Relaxed point defects in CH2ON (P21/c)

Each is one defect in a periodic cell, named by the atoms that it adds and removes. Nearby atoms may have rearranged, and its site needn't be the most stable one. Unless it was free, the lattice is the bulk crystal's, which may come from another functional.

One interstitial O atom (C24H48N24O25, charge +1, atomic moments summing to 0.7 μB), loosely relaxed in r2SCAN+rVV10:
121
Lattice="6.2644 0 -6.2495 0 10.1076 0 9.7439 0 6.8252" pbc="T T T"
H 6.005 1.301 -5.986
C 6.827 1.816 -5.495
N 6.77 3.123 -5.539
H 7.512 3.69 -5.132
C 7.794 1.021 -4.894
H 7.743 10.05 -4.894
N 8.883 1.534 -4.253
H 4.575 8.623 -4.163
O 9.055 2.782 -4.144
O 4.383 0.617 -3.954
O 9.746 0.724 -3.77
C 5.24 6.742 -3.773
N 5.314 8.05 -3.759
H 6.065 6.228 -3.287
H 6.099 8.505 -3.28
H 5.569 1.475 -2.81
H 5.558 3.74 -2.832
H 10.882 1.67 -2.669
H 10.96 3.948 -2.695
O 7.404 9.377 -2.372
N 6.317 1.944 -2.284
C 6.372 3.253 -2.302
N 11.668 2.118 -2.183
C 11.761 3.429 -2.176
C 2.007 4.1 -1.907
H 1.948 5.177 -1.926
O 2.604 7.372 -1.879
H 7.012 1.388 -1.786
O 7.94 7.332 -1.763
N 2.783 8.618 -1.793
O 12.531 9.577 -1.846
H 12.361 1.541 -1.712
C 7.322 4.084 -1.721
H 7.245 5.16 -1.748
N 8.131 8.576 -1.731
C 12.737 4.215 -1.593
H 12.711 5.294 -1.62
H 3.965 0.099 -1.223
N 3.077 3.602 -1.224
C 3.895 9.13 -1.177
O 3.252 2.358 -1.089
N 8.445 3.615 -1.089
H 9.234 0.076 -1.022
O 8.661 2.379 -0.984
C 9.174 9.108 -0.989
N 13.796 3.697 -0.893
H 4.161 6.468 -0.867
O 13.945 2.449 -0.764
O 3.908 4.428 -0.715
H 9.458 6.43 -0.681
O 9.273 4.457 -0.614
C 4.872 8.352 -0.576
N 4.91 7.043 -0.486
O 14.63 4.504 -0.378
C 10.104 8.322 -0.302
H 0.281 6.713 -0.167
N 10.163 7.021 -0.239
H 0.25 8.991 -0.191
H 5.719 8.89 -0.145
H 5.663 6.591 0.043
O 7.161 0.32 0.208
H 10.895 8.852 0.222
H 5.014 3.552 0.257
H 10.913 6.571 0.313
H 10.481 1.189 0.516
H 4.789 1.293 0.474
H 10.461 3.47 0.464
H 15.77 3.582 0.746
N 5.753 3.039 0.796
C 5.662 1.77 0.911
O 1.489 5.775 0.894
C 11.275 1.706 1.05
N 11.19 3.016 1.025
H 6.532 3.583 1.181
O 6.809 5.553 1.154
O 12.071 5.646 1.329
O 2.159 7.838 1.263
C 6.706 0.79 1.362
N 2.314 6.595 1.396
H 11.903 3.597 1.46
O 7.431 7.625 1.546
C 12.227 0.914 1.668
N 7.633 6.385 1.662
O 12.756 7.707 1.7
H 12.19 9.943 1.65
N 12.921 6.46 1.821
H 6.325 0.051 2.096
H 3.432 5.009 2.107
C 3.386 6.088 2.096
N 7.905 1.439 2.18
O 8.083 2.658 2.23
H 8.816 4.828 2.318
C 8.73 5.903 2.323
H 3.676 8.773 2.327
N 13.29 1.43 2.363
O 13.44 2.676 2.498
H 14.041 4.871 2.502
C 14.003 5.949 2.48
H 8.936 8.552 2.525
O 8.682 0.617 2.68
C 4.327 6.883 2.727
N 4.38 8.193 2.782
C 9.673 6.72 2.927
N 9.696 8.031 2.954
H 5.13 6.372 3.251
H 5.122 8.643 3.337
H 10.504 6.23 3.425
H 10.44 8.511 3.476
H 10.01 1.507 3.796
H 9.982 3.786 3.816
N 10.753 1.974 4.31
C 10.801 3.285 4.324
O 11.675 9.426 4.54
H 11.488 1.408 4.729
O 6.955 7.514 4.755
N 7.121 8.757 4.891
H 8.23 0.238 5.593
C 8.198 9.268 5.555
H 8.531 6.592 5.733
C 9.178 8.474 6.136
N 9.258 7.168 6.15

One interstitial O atom (C24H48N24O25, charge -1, atomic moments summing to 0.8 μB), loosely relaxed in r2SCAN+rVV10:
121
Lattice="6.2644 0 -6.2495 0 10.1076 0 9.7439 0 6.8252" pbc="T T T"
C 6.867 1.778 -5.585
N 6.779 3.086 -5.612
H 7.501 3.672 -5.198
C 7.85 0.993 -5.007
H 7.81 10.023 -5.003
N 8.927 1.521 -4.356
O 9.07 2.768 -4.218
C 4.281 5.908 -4.194
H 4.315 4.832 -4.149
H 4.591 8.58 -4.063
O 4.408 0.567 -4.032
C 5.243 6.722 -3.612
N 5.319 8.029 -3.613
H 6.05 6.222 -3.083
H 6.071 8.517 -3.086
H 5.578 1.561 -2.971
H 5.615 3.838 -2.875
H 10.932 1.668 -2.783
H 10.893 3.946 -2.62
N 6.329 1.999 -2.426
C 6.415 3.307 -2.368
N 11.661 2.115 -2.214
O 7.183 9.5 -2.184
C 11.706 3.423 -2.126
H 7.036 1.386 -2.017
C 2.058 4.136 -1.955
H 2.031 5.214 -1.985
H 12.39 1.54 -1.797
O 2.547 7.417 -1.827
C 7.365 4.09 -1.736
H 7.325 5.17 -1.723
N 2.734 8.666 -1.73
N 8.079 8.656 -1.71
H 9.459 0.075 -1.574
O 7.792 7.395 -1.598
C 12.648 4.209 -1.483
H 12.574 5.286 -1.445
N 3.127 3.62 -1.281
H 3.901 0.141 -1.131
O 3.279 2.371 -1.149
C 3.83 9.173 -1.097
C 9.215 9.255 -1.057
O 8.594 2.309 -0.972
N 8.422 3.559 -1.049
O 13.91 2.44 -0.752
N 13.733 3.689 -0.839
O 3.978 4.422 -0.779
H 4.087 6.507 -0.807
O 9.238 4.357 -0.487
H 9.356 6.613 -0.543
C 4.794 8.382 -0.487
N 4.825 7.075 -0.398
C 10.231 8.447 -0.392
O 14.576 4.493 -0.322
N 10.22 7.088 -0.311
H 11.202 8.907 -0.27
H 0.21 8.973 -0.094
H 0.222 6.693 -0.038
H 5.633 8.896 -0.026
H 5.578 6.615 0.128
H 5.237 1.118 0.307
H 5.137 3.405 0.255
H 10.841 6.654 0.369
O 9.189 9.348 0.372
H 10.374 3.385 0.536
H 10.372 1.072 0.641
H 15.755 3.536 0.698
H 15.795 1.254 0.752
N 5.884 2.971 0.809
C 5.999 1.665 0.852
O 1.395 5.733 0.967
C 11.199 1.62 1.096
N 11.14 2.93 1.051
O 6.689 5.596 1.238
H 6.569 3.576 1.261
O 2.08 7.8 1.312
C 6.943 0.906 1.525
H 11.873 3.508 1.458
O 12.083 5.584 1.509
N 2.233 6.555 1.479
H 6.939 9.936 1.508
C 12.187 0.84 1.683
O 7.273 7.661 1.705
H 12.134 9.869 1.689
N 7.506 6.428 1.761
O 12.78 7.648 1.797
N 12.941 6.405 1.965
H 3.299 4.974 2.246
C 3.276 6.051 2.192
N 13.279 1.362 2.312
N 7.953 1.462 2.256
O 8.101 2.721 2.323
H 3.633 8.719 2.306
O 3.534 0.72 2.365
O 13.444 2.612 2.428
H 8.69 4.861 2.383
C 8.616 5.937 2.391
H 8.996 8.618 2.456
C 4.244 6.845 2.787
N 4.344 8.151 2.759
O 8.743 0.69 2.881
C 9.581 6.743 2.974
N 9.662 8.052 2.977
H 5.033 6.335 3.33
H 5.12 8.605 3.254
H 10.385 6.233 3.495
H 10.426 8.51 3.485
H 9.953 1.581 3.79
H 10.008 3.86 3.796
N 10.733 2.036 4.29
C 10.823 3.343 4.295
O 6.387 9.558 4.26
O 11.63 9.476 4.59
H 11.465 1.461 4.702
O 6.992 7.502 4.749
N 7.177 8.746 4.84
H 8.283 0.224 5.55
C 8.22 9.255 5.563
H 8.499 6.581 5.81
N 9.218 7.151 6.249
C 9.154 8.46 6.205

One interstitial N atom (C24H48N25O24, charge +1), loosely relaxed in r2SCAN+rVV10:
121
Lattice="6.2644 0 -6.2495 0 10.1076 0 9.7439 0 6.8252" pbc="T T T"
C 6.756 1.376 -5.488
N 6.707 2.683 -5.532
H 7.479 3.161 -5.07
C 7.752 0.627 -4.88
H 7.738 9.656 -4.853
N 8.819 1.192 -4.235
O 8.935 2.444 -4.123
H 4.586 8.665 -4.124
O 4.314 0.609 -3.943
C 5.276 6.783 -3.779
O 9.714 0.437 -3.739
N 5.331 8.094 -3.728
H 6.101 6.275 -3.282
H 6.069 8.544 -3.172
H 5.481 1.491 -2.856
H 5.468 3.765 -2.821
H 10.835 1.759 -2.668
H 10.905 4.037 -2.454
N 6.233 1.956 -2.329
C 6.295 3.266 -2.321
N 11.625 2.166 -2.165
C 11.733 3.467 -2.051
O 7.25 9.405 -2.086
H 6.977 1.4 -1.913
O 2.576 7.458 -1.946
H 12.342 1.54 -1.802
C 7.265 4.076 -1.753
H 7.205 5.155 -1.76
O 7.969 7.345 -1.783
N 2.726 8.709 -1.821
O 12.492 9.683 -1.837
N 8.099 8.592 -1.606
C 12.74 4.201 -1.451
H 12.71 5.277 -1.381
N 2.988 3.656 -1.277
H 3.807 0.205 -1.107
O 3.158 2.419 -1.11
N 8.352 3.578 -1.086
C 3.782 9.234 -1.128
H 4.135 6.578 -0.977
H 9.198 0.069 -0.878
O 8.53 2.337 -0.948
C 9.161 9.098 -0.908
O 13.942 2.383 -0.773
N 13.822 3.639 -0.833
O 3.734 4.502 -0.658
H 9.434 6.412 -0.661
O 9.193 4.404 -0.603
N 4.847 7.142 -0.517
C 4.752 8.452 -0.525
O 14.7 4.394 -0.309
C 10.104 8.299 -0.28
N 10.166 6.989 -0.248
H 5.591 6.684 0.024
H 5.542 8.975 0.007
H 10.909 8.809 0.242
O 1.09 5.347 0.286
H 10.904 6.538 0.313
H 5.011 1.257 0.424
H 4.984 3.531 0.364
H 10.422 1.197 0.516
H 10.394 3.473 0.479
H 15.736 3.187 0.756
H 15.681 0.849 0.864
C 5.834 1.777 0.907
N 5.753 3.087 0.875
C 11.226 1.712 1.033
N 11.148 3.021 1.01
N 1.971 5.034 1.006
O 6.635 5.756 1.219
H 6.488 3.666 1.276
O 2.243 7.487 1.28
H 11.873 3.597 1.434
O 12.094 5.667 1.368
C 6.815 0.988 1.482
O 7.381 7.807 1.5
H 6.779 10.017 1.465
C 12.18 0.918 1.649
N 2.72 6.381 1.556
H 12.134 9.947 1.637
N 7.514 6.562 1.676
O 12.78 7.73 1.708
N 12.954 6.486 1.827
N 7.902 1.505 2.128
O 8.069 2.75 2.25
N 13.237 1.426 2.349
H 3.889 4.941 2.304
C 3.737 6.013 2.294
H 14.119 4.902 2.448
H 8.588 4.97 2.414
C 8.578 6.048 2.356
H 3.752 8.707 2.44
O 13.406 2.673 2.474
C 14.061 5.98 2.453
H 8.955 8.729 2.47
O 8.755 0.691 2.614
C 9.571 6.841 2.912
N 9.675 8.147 2.894
N 4.496 8.194 2.926
C 4.603 6.91 2.959
H 10.376 6.324 3.425
H 10.449 8.597 3.399
H 5.427 6.508 3.538
H 5.178 8.77 3.468
H 10.006 3.855 3.578
H 9.93 1.584 3.652
C 10.781 3.35 4.146
N 10.685 2.049 4.181
O 11.626 9.509 4.49
H 11.393 1.482 4.646
H 11.757 5.228 4.648
C 11.745 4.155 4.756
O 6.918 7.631 4.796
N 7.094 8.879 4.891
H 8.252 0.378 5.464
C 8.195 9.409 5.486
H 8.457 6.741 5.695
C 9.186 8.607 6.019
N 9.223 7.299 6.062
H 10.056 9.106 6.43
H 10.026 6.846 6.476

One interstitial N atom (C24H48N25O24, charge +3), loosely relaxed in r2SCAN+rVV10:
121
Lattice="6.2644 0 -6.2495 0 10.1076 0 9.7439 0 6.8252" pbc="T T T"
H 6.384 8.813 -6.082
C 6.982 1.769 -5.705
N 6.905 3.075 -5.705
H 7.62 3.647 -5.259
O 7.72 5.7 -5.136
O 8.333 7.772 -4.733
H 4.445 8.603 -3.963
O 4.334 0.538 -3.936
C 5.074 6.713 -3.55
N 5.151 8.018 -3.517
H 5.557 1.338 -3.077
H 5.663 3.608 -3.138
H 5.87 6.191 -3.025
H 5.917 8.462 -2.993
H 11.061 1.456 -2.807
C 6.487 3.081 -2.66
H 11.034 3.724 -2.71
N 6.386 1.788 -2.631
H 7.612 4.924 -2.369
H 7.109 1.189 -2.224
N 11.799 1.905 -2.25
C 11.834 3.214 -2.181
C 7.524 3.873 -2.127
O 7.152 9.322 -1.985
C 2.135 4.3 -1.944
H 2.102 5.378 -1.901
H 12.496 1.324 -1.786
O 2.365 7.673 -1.849
N 2.506 8.916 -1.688
O 12.568 9.427 -1.73
O 7.826 7.254 -1.633
N 8.65 3.339 -1.513
C 12.749 4.024 -1.528
H 12.659 5.101 -1.506
N 8.007 8.501 -1.524
O 8.79 2.114 -1.347
N 3.192 3.739 -1.273
O 13.206 7.36 -1.329
O 3.345 2.489 -1.227
N 13.362 8.601 -1.179
O 9.436 4.181 -0.989
H 3.531 0.412 -0.884
H 3.865 6.801 -0.904
C 9.111 9.002 -0.887
C 3.523 9.443 -0.94
H 9.179 10.079 -0.905
N 13.839 3.536 -0.848
O 14.033 2.299 -0.739
O 4.02 4.514 -0.696
H 9.414 6.358 -0.717
H 14.422 0.081 -0.388
N 4.548 7.34 -0.379
C 14.393 9.111 -0.432
O 14.645 4.378 -0.343
H 14.734 6.428 -0.307
C 10.065 8.212 -0.26
C 4.468 8.647 -0.32
H 5.495 1.193 -0.199
N 10.117 6.904 -0.226
N 7.155 4.453 -0.001
H 0.19 6.542 0.1
H 5.297 6.866 0.093
O 6.637 5.457 0.165
C 15.347 8.306 0.182
H 10.561 3.424 0.32
H 10.858 6.44 0.322
H 10.868 8.725 0.263
H 5.226 9.14 0.28
H 10.562 1.15 0.37
H 4.912 3.355 0.423
H 15.924 1.258 0.593
C 6.08 1.669 0.581
H 15.874 3.533 0.615
C 11.326 1.668 0.943
N 5.726 2.915 0.881
N 11.263 2.976 0.913
H 7.334 10.05 0.866
C 7.122 0.967 1.128
H 1.639 9.998 1.133
C 1.683 0.97 1.15
H 11.938 3.56 1.403
O 11.952 5.619 1.463
C 12.239 0.872 1.623
N 2.28 6.539 1.589
H 12.172 9.902 1.633
H 6.157 3.314 1.709
N 2.768 1.475 1.823
O 12.626 7.682 1.838
N 8.017 1.522 2.036
O 2.92 2.722 1.962
N 12.785 6.441 1.964
N 7.504 6.793 1.994
O 7.206 7.99 1.956
H 3.478 4.955 2.179
C 3.411 6.033 2.201
O 3.613 0.658 2.299
N 13.298 1.378 2.333
O 7.981 2.741 2.335
O 13.503 2.615 2.427
H 3.688 8.717 2.444
O 8.896 0.762 2.524
H 8.604 5.146 2.464
C 8.556 6.228 2.528
H 13.899 4.847 2.654
C 13.857 5.926 2.652
H 8.887 8.86 2.745
C 4.355 6.832 2.836
N 4.402 8.14 2.888
C 9.598 6.994 3.134
N 9.616 8.284 3.174
H 5.166 6.319 3.348
H 5.148 8.595 3.437
H 10.016 1.828 3.635
H 10.433 6.483 3.605
H 10.117 4.119 3.725
H 10.381 8.79 3.68
N 10.792 2.256 4.151
C 10.9 3.556 4.225
H 11.472 1.638 4.59
O 11.424 9.727 4.607
N 9.172 7.001 6.409

One interstitial N atom (C24H48N25O24, charge -1), loosely relaxed in r2SCAN+rVV10:
121
Lattice="6.2644 0 -6.2495 0 10.1076 0 9.7439 0 6.8252" pbc="T T T"
H 6.087 0.995 -6.063
C 6.895 1.521 -5.564
N 6.827 2.826 -5.61
O 6.747 5.54 -5.377
H 7.551 3.403 -5.163
C 7.854 0.742 -4.935
N 7.908 5.238 -4.893
H 7.82 9.769 -4.91
N 8.909 1.288 -4.255
O 9.068 2.541 -4.186
H 4.496 8.698 -4.069
O 4.377 0.657 -3.974
O 9.738 0.51 -3.688
C 5.153 6.82 -3.685
N 5.218 8.127 -3.639
H 5.956 6.302 -3.176
H 5.98 8.577 -3.119
H 5.691 3.873 -3.006
H 5.568 1.595 -2.945
H 10.823 1.69 -2.72
H 10.877 3.998 -2.593
N 6.323 2.043 -2.41
C 6.448 3.348 -2.431
N 11.587 2.133 -2.197
C 11.685 3.44 -2.132
O 7.168 9.495 -2.027
H 7.01 1.456 -1.942
C 2.006 4.097 -1.895
H 1.947 5.174 -1.865
H 7.411 5.207 -1.881
O 2.561 7.4 -1.877
H 12.309 1.532 -1.803
C 7.407 4.131 -1.811
O 7.859 7.437 -1.666
N 2.707 8.642 -1.693
N 8.032 8.682 -1.556
C 12.677 4.194 -1.53
H 12.647 5.272 -1.504
N 3.112 3.577 -1.284
O 3.272 2.327 -1.18
N 8.426 3.608 -1.074
C 3.752 9.145 -0.98
H 3.775 0.114 -0.932
H 9.183 0.161 -0.929
O 8.554 2.358 -0.911
N 13.752 3.643 -0.887
C 9.128 9.191 -0.922
O 13.873 2.384 -0.802
O 3.988 4.38 -0.827
H 4.104 6.474 -0.838
H 9.457 6.524 -0.753
O 9.265 4.408 -0.545
O 14.623 4.41 -0.379
N 4.839 7.046 -0.431
C 4.738 8.351 -0.41
N 10.175 7.091 -0.311
C 10.105 8.399 -0.345
H 0.203 9.034 -0.156
H 0.072 6.704 -0.055
H 5.612 6.589 0.066
H 5.546 8.865 0.1
H 10.926 6.635 0.227
H 10.923 8.913 0.152
H 5.12 3.478 0.265
H 5.099 1.201 0.382
H 10.453 1.224 0.534
H 10.413 3.5 0.498
H 15.821 3.315 0.717
N 5.862 3.026 0.814
C 5.917 1.717 0.877
N 11.168 3.049 1.033
O 6.916 5.646 0.999
C 11.256 1.741 1.052
H 6.596 3.6 1.224
O 12.036 5.728 1.319
O 2.074 7.495 1.415
C 6.871 0.92 1.487
H 11.886 3.632 1.459
O 7.525 7.709 1.457
H 6.808 9.951 1.498
N 2.414 6.256 1.628
N 7.699 6.464 1.576
H 12.18 9.976 1.636
C 12.217 0.947 1.655
O 12.7 7.796 1.723
N 12.872 6.544 1.852
N 7.953 1.431 2.143
H 3.805 4.818 2.149
C 3.656 5.886 2.168
N 13.281 1.465 2.337
O 8.12 2.679 2.264
H 8.782 4.886 2.341
C 8.728 5.963 2.326
H 3.635 8.541 2.357
O 13.44 2.712 2.461
H 13.993 4.96 2.512
C 13.917 6.034 2.543
H 9.021 8.639 2.523
O 8.802 0.62 2.64
C 4.553 6.756 2.671
N 4.488 8.096 2.671
C 9.659 6.766 2.963
N 9.732 8.075 2.981
H 5.462 6.343 3.094
H 5.147 8.632 3.229
H 10.447 6.26 3.513
H 10.469 8.535 3.531
H 9.962 1.562 3.719
H 9.957 3.84 3.856
N 10.717 2.005 4.256
C 10.781 3.314 4.329
O 6.278 9.687 4.358
O 11.61 9.465 4.623
H 11.442 1.418 4.665
O 6.947 7.622 4.702
N 7.124 8.869 4.847
H 8.254 0.341 5.528
C 8.199 9.372 5.517
H 8.396 6.754 5.685
N 9.154 7.247 6.149
C 9.133 8.551 6.139

One interstitial N atom (C24H48N25O24, charge +2, atomic moments summing to 0.8 μB), loosely relaxed in r2SCAN+rVV10:
121
Lattice="6.2644 0 -6.2495 0 10.1076 0 9.7439 0 6.8252" pbc="T T T"
N 6.852 3.008 -5.68
C 6.919 1.701 -5.644
H 7.57 3.584 -5.245
C 7.866 0.908 -5.006
O 7.612 5.637 -5.026
H 7.834 9.937 -5.032
N 8.458 6.468 -4.56
O 8.252 7.706 -4.64
N 8.941 1.42 -4.338
O 9.077 2.672 -4.177
H 4.186 4.894 -4.095
C 4.15 5.972 -4.127
O 4.51 0.599 -3.859
H 4.506 8.669 -3.919
H 9.849 8.644 -3.695
C 5.135 6.764 -3.556
N 5.215 8.069 -3.505
H 5.847 3.657 -3.143
H 5.958 6.24 -3.084
H 5.637 1.4 -2.99
H 5.992 8.502 -2.996
H 11.06 1.475 -2.856
H 11.09 3.751 -2.839
C 6.616 3.12 -2.586
H 7.956 4.814 -2.559
N 6.458 1.849 -2.498
N 11.812 1.93 -2.323
C 11.882 3.24 -2.297
H 7.131 1.228 -2.032
C 7.645 3.936 -1.994
H 12.51 1.353 -1.857
C 2.047 4.269 -1.933
H 1.975 5.344 -1.882
O 2.349 7.597 -1.879
O 7.208 9.42 -1.859
N 2.448 8.852 -1.806
O 12.577 9.401 -1.8
H 12.753 5.123 -1.669
O 7.901 7.356 -1.541
N 8.062 8.601 -1.388
N 8.753 3.37 -1.301
O 3.292 2.497 -1.18
N 3.065 3.739 -1.2
O 8.795 2.156 -1.054
H 3.368 0.432 -1.049
C 3.394 9.463 -1.037
O 9.559 4.213 -0.853
O 6.066 5.523 -0.897
H 9.176 0.065 -0.652
H 3.828 6.823 -0.723
C 9.135 9.098 -0.702
N 6.97 4.865 -0.582
H 9.476 6.457 -0.633
O 3.791 4.536 -0.514
C 4.295 8.753 -0.272
N 4.43 7.452 -0.198
N 10.177 6.986 -0.124
C 10.096 8.295 -0.107
H 5.206 1.267 0.03
H 0.17 6.536 0.109
H 0.156 8.81 0.066
H 10.794 1.162 0.359
H 10.738 3.442 0.389
H 4.959 3.518 0.414
H 10.91 6.508 0.422
H 5.13 7.068 0.415
H 4.967 9.327 0.357
H 10.883 8.795 0.451
H 15.868 1.184 0.65
C 5.961 1.751 0.641
H 15.851 3.464 0.596
N 5.8 3.053 0.8
C 11.534 1.681 0.961
N 11.445 2.989 0.964
H 7.028 10.016 0.986
C 6.978 0.972 1.152
H 6.463 3.526 1.408
H 12.1 3.568 1.484
C 12.45 0.894 1.638
O 11.922 5.662 1.628
O 7.173 7.608 1.562
H 12.426 9.923 1.605
N 7.56 6.475 1.819
N 8.016 1.482 1.905
O 12.648 7.724 1.892
O 8.122 2.724 2.105
N 12.804 6.483 2.059
H 3.41 4.891 2.235
C 3.317 5.965 2.297
O 3.545 0.615 2.376
O 8.87 0.677 2.373
N 13.456 1.418 2.389
O 13.63 2.66 2.523
H 8.644 4.929 2.54
C 8.569 6.008 2.488
H 8.831 8.712 2.568
C 4.266 6.764 2.917
N 4.314 8.073 2.977
C 9.534 6.868 3.114
N 9.533 8.154 3.061
H 5.089 6.253 3.414
H 10.058 1.765 3.529
H 5.073 8.53 3.503
H 10.116 4.045 3.638
H 10.295 8.695 3.557
H 10.346 6.407 3.671
N 10.797 2.197 4.088
C 10.88 3.5 4.18
O 11.378 9.601 4.38
H 11.47 1.588 4.542
C 6.555 4.045 4.578
O 6.992 7.339 4.814
N 7.142 8.586 4.97
N 7.621 3.541 5.273
O 7.801 2.301 5.393
H 8.224 0.065 5.713
C 8.19 9.095 5.68
O 8.438 4.37 5.792
H 8.484 6.407 5.913
C 9.121 8.297 6.333
N 9.189 6.989 6.362

C in place of one H atom (C25H47N24O24, charge +1), loosely relaxed in r2SCAN+rVV10:
120
Lattice="6.2644 0 -6.2495 0 10.1076 0 9.7439 0 6.8252" pbc="T T T"
C 6.915 1.696 -5.723
N 6.794 2.999 -5.677
H 7.499 3.575 -5.221
N 8.884 1.416 -4.346
O 9.03 2.662 -4.205
H 4.557 8.641 -4.174
O 4.512 0.672 -4.01
N 5.276 8.059 -3.751
O 9.67 0.607 -3.741
C 5.193 6.748 -3.748
H 6.006 6.226 -3.253
H 6.069 8.506 -3.311
H 5.839 1.277 -2.993
H 5.535 3.432 -2.758
H 10.799 1.648 -2.632
H 10.847 3.924 -2.582
N 6.557 1.727 -2.38
C 6.449 3.078 -2.287
O 7.421 9.766 -2.223
N 11.532 2.089 -2.068
C 11.65 3.398 -2.078
C 2.031 4.199 -1.978
H 1.976 5.277 -1.963
O 2.558 7.508 -1.916
N 2.72 8.753 -1.785
O 12.456 9.475 -1.832
H 12.271 1.511 -1.673
C 7.288 4.005 -1.713
C 7.397 0.928 -1.622
H 6.955 5.039 -1.613
O 7.751 7.636 -1.594
C 12.648 4.168 -1.507
H 12.633 5.247 -1.532
N 8.253 8.75 -1.545
N 3.13 3.684 -1.353
O 3.314 2.435 -1.261
N 8.52 3.659 -1.264
H 9.684 0.057 -1.18
H 3.828 0.234 -1.071
C 3.792 9.263 -1.102
C 9.407 9.135 -1.047
N 13.729 3.636 -0.861
O 3.983 4.493 -0.861
H 4.1 6.577 -0.919
O 13.875 2.386 -0.746
O 9.167 4.586 -0.699
O 7.985 1.218 -0.62
H 9.395 6.398 -0.611
N 4.816 7.152 -0.479
C 4.743 8.461 -0.495
O 14.596 4.432 -0.375
C 10.267 8.247 -0.345
H 0.232 6.64 -0.163
N 10.154 6.971 -0.213
H 5.544 8.969 0.041
H 5.565 6.696 0.058
H 11.131 8.703 0.13
H 5.062 3.577 0.349
H 10.883 6.473 0.349
H 15.885 1.182 0.541
H 10.426 3.453 0.547
H 15.774 3.458 0.634
H 10.434 1.164 0.74
H 4.899 1.313 0.651
N 5.771 3.123 0.938
O 1.4 5.68 0.92
C 1.622 0.904 1.127
C 5.747 1.821 1.102
N 11.192 3.019 1.065
O 6.768 5.802 1.082
H 1.616 9.934 1.064
C 11.276 1.711 1.158
H 6.55 3.67 1.3
O 12.043 5.67 1.327
H 11.927 3.625 1.425
N 2.242 6.471 1.446
O 2.066 7.723 1.384
O 7.466 7.861 1.443
N 7.611 6.611 1.584
C 12.275 0.942 1.737
O 12.741 7.724 1.687
C 6.664 1.022 1.763
N 12.893 6.479 1.83
H 12.218 9.973 1.773
H 6.556 10.059 1.836
H 3.373 4.857 2.067
C 3.328 5.935 2.086
N 7.822 1.516 2.289
N 13.38 1.477 2.34
O 8.066 2.756 2.305
H 8.714 5.018 2.293
C 8.681 6.098 2.264
H 3.673 8.601 2.282
O 13.54 2.722 2.43
H 13.985 4.88 2.548
C 13.953 5.957 2.512
H 8.962 8.78 2.527
C 4.309 6.714 2.675
N 4.395 8.026 2.711
O 8.671 0.693 2.763
C 9.634 6.892 2.887
N 9.702 8.201 2.922
H 5.125 6.186 3.161
H 5.155 8.477 3.234
H 10.441 6.375 3.399
H 10.444 8.652 3.475
H 9.933 1.656 3.727
H 9.957 3.938 3.806
N 10.713 2.106 4.223
C 10.788 3.414 4.268
O 11.625 9.568 4.538
H 11.453 1.526 4.612
O 6.927 7.423 4.726
N 7.072 8.671 4.876
C 8.15 9.188 5.53
H 8.181 0.159 5.551
H 8.498 6.504 5.718
N 9.219 7.09 6.134
C 9.132 8.398 6.111
H 9.941 8.921 6.613

C in place of one H atom (C25H47N24O24, charge +3), loosely relaxed in r2SCAN+rVV10:
120
Lattice="6.2644 0 -6.2495 0 10.1076 0 9.7439 0 6.8252" pbc="T T T"
C 6.888 1.695 -5.657
N 6.786 3 -5.613
H 7.508 3.574 -5.181
C 7.863 0.894 -5.073
N 8.877 1.4 -4.308
H 4.543 8.751 -4.182
O 9.024 2.643 -4.141
O 4.481 0.753 -3.908
C 5.223 6.864 -3.816
N 5.279 8.174 -3.783
O 9.672 0.576 -3.74
H 6.059 6.345 -3.359
H 6.072 8.627 -3.347
H 5.734 1.369 -2.926
H 5.471 3.528 -2.904
H 10.836 1.495 -2.672
H 10.881 3.773 -2.675
N 6.468 1.869 -2.355
C 6.363 3.203 -2.372
N 11.572 1.95 -2.113
C 11.665 3.259 -2.126
O 7.368 9.938 -2.086
O 2.567 7.414 -1.969
C 2.011 4.098 -1.927
C 7.192 4.2 -1.857
H 1.973 5.177 -1.932
H 6.878 5.243 -1.875
N 2.724 8.653 -1.817
O 12.489 9.411 -1.822
H 12.282 1.374 -1.66
C 7.381 1.123 -1.601
H 12.61 5.128 -1.556
O 7.824 7.775 -1.611
C 12.631 4.048 -1.516
N 8.273 8.893 -1.457
N 8.387 3.896 -1.374
N 3.121 3.573 -1.309
O 3.283 2.329 -1.192
H 3.826 0.127 -1.064
C 3.794 9.156 -1.111
H 4.1 6.471 -0.953
H 9.589 0.26 -0.921
O 3.993 4.386 -0.866
O 9.158 4.746 -0.919
C 9.39 9.312 -0.903
N 13.705 3.533 -0.817
O 8.04 1.514 -0.674
O 13.845 2.292 -0.669
H 9.45 6.617 -0.685
N 4.814 7.039 -0.501
C 4.746 8.347 -0.501
O 14.542 4.351 -0.336
C 10.287 8.411 -0.261
H 0.254 6.541 -0.188
N 10.206 7.127 -0.225
H 0.252 8.824 -0.242
H 5.573 6.578 0.023
H 5.545 8.848 0.042
H 5.062 3.525 0.34
H 10.934 6.59 0.306
H 11.137 8.85 0.254
H 15.84 1.187 0.624
H 4.904 1.259 0.624
H 10.429 3.558 0.641
H 15.761 3.461 0.707
H 10.43 1.281 0.812
N 5.78 3.068 0.92
O 1.438 5.644 0.894
O 6.834 5.709 0.988
C 5.75 1.77 1.077
N 11.213 3.129 1.122
H 1.591 9.924 1.1
C 11.278 1.821 1.225
H 6.554 3.623 1.285
O 12.08 5.762 1.256
O 2.076 7.701 1.349
N 2.264 6.455 1.413
O 7.457 7.78 1.416
H 11.941 3.744 1.483
N 7.634 6.535 1.536
O 12.745 7.824 1.649
C 6.678 0.967 1.74
C 12.264 1.04 1.815
N 12.911 6.582 1.768
H 6.579 10 1.809
H 12.204 10.07 1.842
H 3.431 4.858 2.016
C 3.365 5.936 2.053
C 8.694 6.029 2.244
N 7.836 1.468 2.291
O 8.051 2.708 2.336
H 8.738 4.95 2.272
H 3.645 8.602 2.307
N 13.37 1.569 2.437
H 14.04 4.987 2.449
C 13.989 6.065 2.438
O 13.533 2.81 2.534
H 8.942 8.705 2.509
O 8.682 0.643 2.747
C 4.329 6.723 2.669
N 4.374 8.032 2.735
C 9.634 6.832 2.883
N 9.682 8.14 2.921
H 5.156 6.205 3.149
H 5.128 8.487 3.265
H 10.441 6.323 3.404
H 10.427 8.6 3.462
H 9.919 1.552 3.773
H 9.938 3.839 3.845
N 10.692 2.004 4.279
C 10.763 3.312 4.318
O 11.642 9.482 4.515
H 11.424 1.421 4.683
O 6.944 7.349 4.715
N 7.099 8.59 4.864
H 8.23 0.076 5.533
C 8.197 9.105 5.505
H 8.507 6.431 5.695
N 9.239 7 6.116
C 9.179 8.307 6.089
